Relaxed crystal structures

CaNi3CoO8 (C2/m), relaxed in r2SCAN+U:
{"group": "C2/m", "cell": {"a": 9.649, "b": 5.622, "c": 6.303, "beta": 119.21}, "sites": [["Ca", "2a", 0, 0, 0], ["Ni", "2c", 0, 0, 0.5], ["Ni", "4f", 0.25, 0.25, 0.5], ["Co", "2d", 0, 0.5, 0.5], ["O", "4i", 0.2192, 0, 0.6693], ["O", "4i", 0.2727, 0, 0.3226], ["O", "8j", 0.0297, 0.2589, 0.3153]]}

Ca2CoO4 (Pnma), relaxed in r2SCAN+U:
{"group": "Pnma", "cell": {"a": 11.342, "b": 6.789, "c": 5.25}, "sites": [["Ca", "4a", 0, 0, 0], ["Ca", "4c", 0.278, 0.25, 0.9917], ["Co", "4c", 0.0959, 0.25, 0.4299], ["O", "4c", 0.0926, 0.25, 0.7689], ["O", "4c", 0.4513, 0.25, 0.2182], ["O", "8d", 0.1643, 0.0413, 0.2779]]}

Ca2CoO4 (Pnma), relaxed in HSE06:
{"group": "Pnma", "cell": {"a": 11.394, "b": 6.8, "c": 5.244}, "sites": [["Ca", "4a", 0, 0, 0], ["Ca", "4c", 0.278, 0.25, 0.9934], ["Co", "4c", 0.0951, 0.25, 0.4295], ["O", "4c", 0.0928, 0.25, 0.7669], ["O", "4c", 0.452, 0.25, 0.2181], ["O", "8d", 0.1631, 0.0431, 0.2801]]}

Ca2CoO4 (P21/c), relaxed in r2SCAN+U:
{"group": "P2_1/n", "cell": {"a": 5.667, "b": 6.903, "c": 9.418, "beta": 97.12}, "sites": [["Ca", "4e", 0.2806, 0.3532, 0.564], ["Ca", "4e", 0.294, 1.0016, 0.2987], ["Co", "4e", 0.2236, 0.7818, 0.5831], ["O", "4e", 0.2909, 0.0249, 0.5514], ["O", "4e", 0.0094, 0.7599, 0.7072], ["O", "4e", 0.5004, 0.6548, 0.6351], ["O", "4e", 0.125, 0.6564, 0.4187]]}

Ca3CoO5 (P4/ncc), relaxed in r2SCAN+U:
{"group": "P4/ncc", "origin": 2, "cell": {"a": 6.779, "c": 10.635}, "sites": [["Ca", "8f", 0.5515, 0.4485, 0.25], ["Ca", "4c", 0.25, 0.25, 0.0168], ["Co", "4b", 0.75, 0.25, 0], ["O", "16g", 0.4401, 0.826, 0.8951], ["O", "4c", 0.25, 0.25, 0.3052]]}

NiCo2O4 (P4122), relaxed in r2SCAN+U:
{"group": "P4_122", "cell": {"a": 5.759, "c": 8.16}, "sites": [["Ni", "4a", 0, 0.2569, 0], ["Co", "4b", 0.5, 0.2547, 0], ["Co", "4c", 0.2472, 0.2472, 0.375], ["O", "8d", 0.9696, 0.2569, 0.2408], ["O", "8d", 0.5196, 0.2582, 0.2341]]}

CaCoO3 (Pnma), relaxed in r2SCAN+U:
{"group": "Pnma", "cell": {"a": 5.314, "b": 7.477, "c": 5.401}, "sites": [["Ca", "4c", 0.0391, 0.25, 0.9953], ["Co", "4b", 0, 0, 0.5], ["O", "4c", 0.4762, 0.25, 0.0826], ["O", "8d", 0.2669, 0.0412, 0.6895]]}

Ca2CoO4 (Cmce), relaxed in r2SCAN+U:
{"group": "Cmce", "cell": {"a": 12.027, "b": 5.152, "c": 5.109}, "sites": [["Ca", "8d", 0.3524, 0, 0], ["Co", "4a", 0, 0, 0], ["O", "8d", 0.1598, 0, 0], ["O", "8f", 0, 0.1954, 0.2972]]}

Ca2CoO4 (P21/c), relaxed in r2SCAN+U:
{"group": "P2_1/c", "cell": {"a": 3.26, "b": 5.712, "c": 8.952, "beta": 91.11}, "sites": [["Ca", "4e", 0.4991, 0.0923, 0.3185], ["Co", "2a", 0, 0, 0], ["O", "4e", 0.0041, 0.6158, 0.6851], ["O", "4e", 0.4438, 0.2229, 0.0543]]}
